Relaxed structures: GaSb/In0.25Al0.75As on In0.7Al0.3As(001)

Each layer is strained to the substrate's lattice, and an alloy is one quasirandom cell.

Bulk In0.25Al0.75As, strained in its (001) plane (12 Al, 16 As and 4 In atoms), relaxed in r2SCAN+rVV10:
32
Lattice="8.4287 0 0 0 8.4287 0 0 0 11.1219" pbc="T T T"
Al 4.259 4.23 0.669
Al 8.382 4.232 0.667
Al 4.265 8.412 0.672
In 8.375 8.409 0.669
As 2.105 4.214 1.91
As 2.205 0.001 1.994
As 6.319 4.227 2.108
As 6.22 8.421 2.193
In 2.122 2.128 3.503
Al 6.305 2.124 3.511
In 2.123 6.301 3.5
Al 6.306 6.308 3.502
As 8.32 6.323 4.929
As 4.31 2.116 4.981
As 8.332 2.107 4.953
As 4.324 6.312 4.956
Al 4.257 4.228 6.282
Al 8.38 4.229 6.276
Al 4.26 8.413 6.289
Al 8.383 8.414 6.282
As 2.114 4.311 7.533
As 2.106 8.332 7.561
As 6.323 0 7.694
As 6.308 4.215 7.668
In 2.129 2.122 9.008
Al 6.307 2.123 9.019
Al 2.125 6.305 9.001
Al 6.309 6.306 9.016
As 8.422 6.222 10.316
As 8.324 2.205 10.402
As 4.229 6.32 10.4
As 4.327 2.107 10.487

A superlattice of the two layers (17 Al, 24 As, 24 Ga, 7 In and 24 Sb atoms), relaxed in r2SCAN:
96
Lattice="8.4287 0 0 0 8.4287 0 0 0 35.4308" pbc="T T T"
Ga 4.253 0.005 0.819
Ga 8.39 0.004 0.806
Ga 8.388 4.211 0.811
Ga 4.253 4.212 0.862
Sb 2.104 0.004 2.328
Sb 2.095 4.211 2.344
Sb 6.325 0.002 2.414
Sb 6.334 4.213 2.432
Ga 2.103 2.104 3.903
Ga 2.103 6.326 3.897
Ga 6.326 2.104 3.965
Ga 6.326 6.326 3.962
Sb 0.017 2.105 5.492
Sb 4.199 2.107 5.485
Sb 0.017 6.324 5.489
Sb 4.198 6.323 5.482
Ga 0.01 -0.001 7.044
Ga 4.206 -0.001 7.041
Ga 0.01 4.215 7.043
Ga 4.206 4.215 7.042
Sb 2.106 0 8.602
Sb 6.324 0 8.588
Sb 2.108 4.215 8.607
Sb 6.323 4.215 8.592
Ga 2.104 2.104 10.155
Ga 6.326 2.104 10.151
Ga 2.105 6.325 10.155
Ga 6.326 6.325 10.151
Sb 0.003 2.105 11.717
Sb 4.213 2.097 11.7
Sb 0.003 6.323 11.715
Sb 4.213 6.331 11.699
Ga 4.206 4.215 13.231
Ga 0.01 4.215 13.273
Ga 0.011 8.428 13.28
Ga 4.208 8.428 13.271
Sb 2.131 4.216 14.819
Sb 6.3 4.215 14.782
Sb 6.319 8.428 14.817
Sb 2.113 8.427 14.851
Ga 6.298 2.122 16.345
Ga 6.298 6.307 16.349
Ga 2.136 2.121 16.395
Ga 2.136 6.308 16.403
Sb 8.408 2.2 17.872
Sb 8.406 6.229 17.881
Sb 4.242 2.105 17.965
Sb 4.244 6.324 17.974
In 8.375 0.004 19.528
Al 4.258 0.005 19.566
Al 4.253 4.21 19.555
Al 8.385 4.21 19.559
As 2.104 4.211 20.804
As 2.193 0.003 20.882
As 6.317 4.204 20.989
As 6.228 0.011 21.069
In 2.118 2.124 22.395
Al 6.305 2.119 22.408
In 2.119 6.305 22.387
Al 6.306 6.31 22.365
As 8.33 2.107 23.84
As 4.329 6.311 23.825
As 8.313 6.322 23.801
As 4.308 2.115 23.866
Al 4.257 4.23 25.155
Al 8.377 4.231 25.15
Al 4.26 8.409 25.161
Al 8.381 8.411 25.155
As 2.113 4.312 26.4
As 2.105 8.33 26.426
As 6.307 4.215 26.536
As 6.322 8.427 26.561
In 2.129 2.12 27.874
Al 6.307 2.122 27.879
Al 2.123 6.306 27.862
Al 6.309 6.307 27.877
As 8.42 6.224 29.17
As 4.33 2.105 29.344
As 8.321 2.202 29.263
As 4.229 6.321 29.251
Al 4.261 4.234 30.637
Al 8.379 4.236 30.637
Al 4.266 8.408 30.645
In 8.371 8.404 30.652
As 2.106 4.217 31.865
As 2.208 8.428 31.963
As 6.318 4.237 32.076
As 6.213 8.412 32.174
In 2.126 2.135 33.455
Al 6.301 2.13 33.458
In 2.127 6.296 33.462
Al 6.301 6.303 33.491
As 4.315 2.131 34.923
As 8.328 2.11 34.877
As 4.309 6.3 34.939
As 8.335 6.32 34.893
